Relaxed surfaces of Pt2SnBi (P-6m2)

Miller indices refer to the conventional cell with roughly a = 4.2 Å, c = 5.5 Å. A slab's termination, or an adsorbate's site, needn't be the most stable one. Unless it was free, the lattice is the bulk crystal's, which may come from another functional.

A (11-20) slab (4 Bi, 8 Pt and 4 Sn atoms), relaxed in RPBE:
16
Lattice="5.5928 0 0 0 7.5119 0 0 0 20.9655" pbc="T T F"
Bi 2.796 2.403 7.009
Sn 0 5.216 7.25
Pt 1.361 0.105 7.606
Pt 4.232 0.105 7.606
Pt 1.38 3.646 9.185
Pt 4.213 3.646 9.185
Bi 2.796 6.179 9.482
Sn 0 1.235 9.628
Sn 0 4.991 11.337
Bi 2.796 2.423 11.483
Pt 1.38 7.402 11.78
Pt 4.213 7.402 11.78
Pt 1.361 3.861 13.36
Pt 4.232 3.861 13.36
Sn 0 1.46 13.716
Bi 2.796 6.159 13.956

A (11-20) slab with H added as an adsorbate (4 Bi, 1 H, 8 Pt and 4 Sn atoms), relaxed in RPBE with the first 8 atoms held:
17
Lattice="5.5928 0 0 0 7.5119 0 0 0 20.9655" pbc="T T F"
Bi 2.796 2.403 5.759
Sn 0 5.216 6
Pt 1.361 0.105 6.356
Pt 4.232 0.105 6.356
Pt 1.38 3.646 7.935
Pt 4.213 3.646 7.935
Bi 2.796 6.179 8.232
Sn 0 1.235 8.378
Sn 0 5.009 10.083
Bi 2.796 2.443 10.248
Pt 1.381 7.422 10.498
Pt 4.211 7.422 10.498
Pt 1.404 3.963 12.194
Pt 4.189 3.964 12.191
Sn 0 1.489 12.428
Bi 2.796 6.334 12.759
H 5.592 4.562 13.063

A (11-20) slab with H added as an adsorbate (4 Bi, 1 H, 8 Pt and 4 Sn atoms), relaxed in RPBE with the first 8 atoms held:
17
Lattice="5.5928 0 0 0 7.5119 0 0 0 20.9655" pbc="T T F"
Bi 2.796 2.403 5.759
Sn 0 5.216 6
Pt 1.361 0.105 6.356
Pt 4.232 0.105 6.356
Pt 1.38 3.646 7.935
Pt 4.213 3.646 7.935
Bi 2.796 6.179 8.232
Sn 0 1.235 8.378
Sn 0 5.036 10.056
Bi 2.797 2.439 10.203
Pt 1.389 7.415 10.539
Pt 4.204 7.415 10.54
Pt 1.376 3.906 12.087
Pt 4.217 3.906 12.088
Sn 0 1.538 12.31
Bi 2.796 6.198 12.731
H 0 0.986 13.98
